Relaxed structures: Amm2 KNbO3(010) on I-42d CuGaSe2(110)

2 cells of KNbO3(010) on 1 of CuGaSe2(110), with [10-1] along [1-11]; the film is strained by −0.2% and −3.2% in the plane and +1.3% along its normal. The learned potential PET-MAD placed the film on the substrate, for up to three pairs of terminations. DFT then relaxed up to 6 Å on each side of the interface, with the rest of the substrate held and the rest of the film rigid, and the same atoms of each slab alone.

The interface (12 Cu, 12 Ga, 14 K, 14 Nb, 42 O and 24 Se atoms), relaxed in r2SCAN+rVV10:
118
Lattice="6.7912 0 0 -2.1829 6.4309 0 0 0 57.6" pbc="T T F"
Se 3.39 2.473 6.937
Se -1.146 5.7 7.279
Ga 3.076 0.388 7.858
Cu 5.298 3.41 7.883
Cu 2.5 3.028 9.079
Ga 6.724 0.004 9.277
Se 0.098 2.423 9.292
Se 2.306 5.522 9.287
Se 3.437 2.401 11.223
Ga -1.067 3.226 11.247
Cu 1.205 6.423 11.232
Se -1.071 5.647 11.267
Cu 0 0 13.226
Se 0.021 2.399 13.241
Ga 2.304 3.215 13.226
Se 2.343 5.639 13.21
Ga 3.396 0 15.204
Se 3.435 2.424 15.219
Cu -1.091 3.215 15.204
Se -1.07 5.615 15.188
Ga 0 0 17.182
Se 0.039 2.424 17.166
Cu 2.304 3.215 17.182
Se 2.326 5.615 17.197
Se 3.417 2.399 19.144
Cu 3.396 0 19.16
Ga -1.091 3.215 19.16
Se -1.052 5.639 19.175
Cu 0 0 21.137
Ga 2.304 3.215 21.137
Se 2.343 5.639 21.122
Se 0.021 2.399 21.153
Ga 3.396 0 23.115
Se 3.435 2.424 23.131
Cu -1.091 3.215 23.115
Se -1.07 5.615 23.1
Ga 0.006 0 25.109
Se 0.052 2.425 25.055
Cu 2.317 3.218 25.107
Se 2.326 5.614 25.099
Se 3.446 2.38 27.046
Ga -1.073 3.218 27.054
Se -1.047 5.647 27.099
Cu 1.229 6.4 27.08
Ga 2.3 3.364 28.926
Cu 6.714 0.007 29.038
Se 0.045 2.432 29.014
Se 2.264 5.71 29.079
O 2.895 2.76 30.63
O -1.412 5.838 30.774
K 5.38 3.327 31.722
K 3.124 0.188 31.78
Nb 6.653 0.023 32.208
O 0.782 1.823 32.173
O 3.11 5.014 32.227
Nb 2.099 3.289 32.255
O 0.758 4.269 33.345
O 5.26 1.054 33.381
O 3.097 2.568 33.584
O -1.384 5.825 33.655
O 3.158 0.112 34.974
Nb 4.416 1.641 34.962
K 0.955 1.7 35.015
O 5.454 3.338 34.968
Nb -0.098 4.876 34.975
K 3.262 4.913 35.015
O 5.469 0.887 36.333
O 0.973 4.103 36.325
O 3.207 2.513 36.42
O -1.266 5.72 36.433
K 3.218 0.102 37.838
Nb 6.721 0.098 37.839
O 0.876 1.731 37.838
Nb 2.234 3.313 37.839
K 5.522 3.317 37.838
O 3.18 4.946 37.838
O 5.399 0.914 39.283
O 3.15 2.521 39.278
O 0.912 4.129 39.283
O -1.337 5.736 39.278
O 3.119 0.123 40.716
K 0.974 1.709 40.716
Nb 4.477 1.706 40.717
O 5.424 3.338 40.716
Nb -0.01 4.921 40.717
K 3.278 4.925 40.716
O 5.394 0.913 42.156
O 3.156 2.521 42.16
O 0.907 4.129 42.156
O -1.331 5.737 42.16
K 3.218 0.102 43.594
Nb 6.721 0.098 43.595
O 0.876 1.731 43.594
Nb 2.234 3.313 43.595
K 5.522 3.317 43.594
O 3.18 4.946 43.594
O 5.399 0.914 45.038
O 3.15 2.521 45.033
O 0.912 4.129 45.038
O -1.337 5.736 45.033
O 3.118 0.121 46.443
K 0.948 1.715 46.437
O 5.422 3.336 46.443
K 3.252 4.93 46.437
Nb 4.46 1.7 46.473
Nb -0.027 4.915 46.473
O 3.095 2.566 47.803
O -1.392 5.782 47.803
O 5.269 1.011 48.013
O 0.782 4.227 48.013
Nb 2.202 3.211 49.259
Nb 4.506 6.427 49.259
O 0.744 1.822 49.364
O 3.048 5.037 49.364
K 3.15 0.105 49.688
K 5.454 3.32 49.688
O 3.122 2.555 50.623
O -1.366 5.771 50.623

The strained slab of Amm2 KNbO3(010) alone (14 K, 14 Nb and 42 O atoms), relaxed in r2SCAN+rVV10:
70
Lattice="6.7912 0 0 -2.1829 6.4309 0 0 0 33.6" pbc="T T F"
O 3.127 2.568 6.903
O -1.357 5.781 6.905
K 3.164 0.116 7.788
K 5.466 3.329 7.79
O 0.752 1.835 8.148
O 3.057 5.051 8.148
Nb 6.702 0.013 8.27
Nb 2.214 3.229 8.27
O 5.257 1.037 9.461
O 0.77 4.253 9.461
O 3.092 2.592 9.737
O -1.396 5.808 9.739
Nb 4.465 1.687 11.03
Nb -0.023 4.903 11.03
O 3.138 0.124 11.063
K 0.972 1.712 11.087
O 5.443 3.339 11.063
K 3.275 4.927 11.087
O 5.466 0.885 12.415
O 0.979 4.101 12.415
O 3.211 2.504 12.523
O -1.276 5.719 12.523
K 3.231 0.098 13.918
Nb 6.734 0.095 13.919
O 0.889 1.728 13.918
Nb 2.247 3.31 13.919
K 5.535 3.314 13.918
O 3.193 4.943 13.918
O 5.413 0.91 15.363
O 3.163 2.518 15.358
O 0.926 4.126 15.363
O -1.324 5.733 15.358
O 3.133 0.12 16.796
K 0.988 1.706 16.796
Nb 4.491 1.703 16.797
O 5.437 3.335 16.796
Nb 0.004 4.918 16.797
K 3.292 4.922 16.796
O 5.407 0.91 18.236
O 3.169 2.518 18.241
O 0.92 4.125 18.236
O -1.318 5.734 18.241
K 3.231 0.098 19.674
Nb 6.734 0.095 19.675
O 0.889 1.728 19.674
Nb 2.247 3.31 19.675
K 5.535 3.314 19.674
O 3.193 4.943 19.674
O 5.413 0.91 21.118
O 3.163 2.518 21.113
O 0.926 4.126 21.118
O -1.324 5.733 21.113
O 3.131 0.117 22.523
K 0.961 1.712 22.517
O 5.435 3.333 22.523
K 3.265 4.927 22.517
Nb 4.474 1.697 22.553
Nb -0.013 4.912 22.553
O 3.108 2.563 23.883
O -1.379 5.778 23.883
O 5.282 1.008 24.093
O 0.795 4.223 24.093
Nb 2.215 3.208 25.339
Nb 4.52 6.423 25.339
O 0.757 1.819 25.444
O 3.062 5.034 25.444
K 3.163 0.102 25.768
K 5.468 3.317 25.768
O 3.135 2.552 26.703
O -1.352 5.768 26.703
